Relaxed crystal structures

CsCd(NO2)3 (R3), relaxed in r2SCAN:
{"group": "R3", "cell": {"a": 7.73, "c": 9.398}, "sites": [["Cs", "3a", 0, 0, 0], ["Cd", "3a", 0, 0, 0.4634], ["N", "9b", 0.1775, 0.3869, 0.3057], ["O", "9b", 0.0099, 0.2346, 0.2854], ["O", "9b", 0.2744, 0.3789, 0.4079]]}

AgCd(NO2)3 (R3), relaxed in r2SCAN:
{"group": "R3", "cell": {"a": 7.203, "c": 9.876}, "sites": [["Ag", "3a", 0, 0, 0.03], ["Cd", "3a", 0, 0, 0.5867], ["N", "9b", 0.1399, 0.39, 0.4281], ["O", "9b", -0.0478, 0.2382, 0.4152], ["O", "9b", 0.243, 0.3729, 0.5244]]}

AgCd(NO2)3 (R3), relaxed in r2SCAN:
{"group": "R3", "cell": {"a": 6.913, "c": 12.033}, "sites": [["Cd", "3a", 0, 0, 0.025], ["Ag", "3a", 0, 0, 0.6921], ["N", "9b", 0.0455, 0.3818, 0.5019], ["O", "9b", -0.141, 0.2236, 0.4757], ["O", "9b", 0.1243, 0.3496, 0.5903]]}

AgCd(NO2)3 (R3), relaxed in r2SCAN:
{"group": "R3", "cell": {"a": 8.632, "c": 10.079}, "sites": [["Ag", "3a", 0, 0, 0.0914], ["Cd", "3a", 0, 0, 0.4085], ["N", "9b", 0.3682, 0.1923, 0.418], ["O", "9b", 0.2735, 0.1972, 0.5091], ["O", "9b", 0.2882, 0.0961, 0.3207]]}

Hg2Cd(TeO3)2 (R3), relaxed in r2SCAN:
{"group": "R3", "cell": {"a": 5.7, "c": 22.992}, "sites": [["Cd", "3a", 0, 0, 0], ["Te", "3a", 0, 0, 0.763], ["Te", "3a", 0, 0, 0.3124], ["Hg", "3a", 0, 0, 0.4546], ["Hg", "3a", 0, 0, 0.5684], ["O", "9b", 0.6969, 0.6393, 0.0588], ["O", "9b", 0.6448, 0.9412, 0.9415]]}

KCdSb3O6 (R3), relaxed in r2SCAN:
{"group": "R3", "cell": {"a": 5.896, "c": 22.182}, "sites": [["K", "3a", 0, 0, 0.098], ["Cd", "3a", 0, 0, 0.6897], ["Sb", "3a", 0, 0, 0.3863], ["Sb", "3a", 0, 0, 0.5556], ["Sb", "3a", 0, 0, 0.8997], ["O", "9b", 0.3265, 0.3689, 0.0132], ["O", "9b", 0.4851, 0.0099, 0.1813]]}

NaCd(NO2)3 (R3), relaxed in r2SCAN:
{"group": "R3", "cell": {"a": 7.292, "c": 9.695}, "sites": [["Na", "3a", 0, 0, 0.03], ["Cd", "3a", 0, 0, 0.5936], ["N", "9b", 0.1477, 0.3887, 0.4371], ["O", "9b", -0.0328, 0.2343, 0.419], ["O", "9b", 0.2478, 0.3761, 0.5379]]}

AgCd(NO2)3 (C2), relaxed in r2SCAN:
{"group": "I2", "cell": {"a": 9.852, "b": 5.282, "c": 6.971, "beta": 113.12}, "sites": [["Cd", "2a", 0, 0, 0], ["Ag", "2b", 0.5, 0.9104, 0], ["N", "2a", 0, 0.5344, 0], ["N", "4c", 0.2688, 0.9157, -0.0431], ["O", "4c", -0.0656, 0.4093, 0.0889], ["O", "4c", 0.1578, 0.9221, 0.7929], ["O", "4c", 0.2495, 0.9313, 0.1244]]}

RbCd(NO2)3 (C2), relaxed in r2SCAN:
{"group": "I2", "cell": {"a": 10.733, "b": 5.441, "c": 7.723, "beta": 125.47}, "sites": [["Cd", "2a", 0, 0, 0], ["Rb", "2b", 0.5, 0.9145, 0], ["N", "2a", 0, 0.5243, 0], ["N", "4c", 0.1626, 0.8811, -0.1676], ["O", "4c", -0.0687, 0.4024, 0.0569], ["O", "4c", 0.0197, 0.9094, 0.7212], ["O", "4c", 0.2286, 0.9089, 0.0278]]}

RbCd(NO2)3 (R3), relaxed in HSE06:
{"group": "R3", "cell": {"a": 7.717, "c": 9.299}, "sites": [["Rb", "3a", 0, 0, 0], ["Cd", "3a", 0, 0, 0.4674], ["N", "9b", 0.1735, 0.3858, 0.3098], ["O", "9b", 0.0083, 0.2349, 0.2872], ["O", "9b", 0.2676, 0.3781, 0.4136]]}
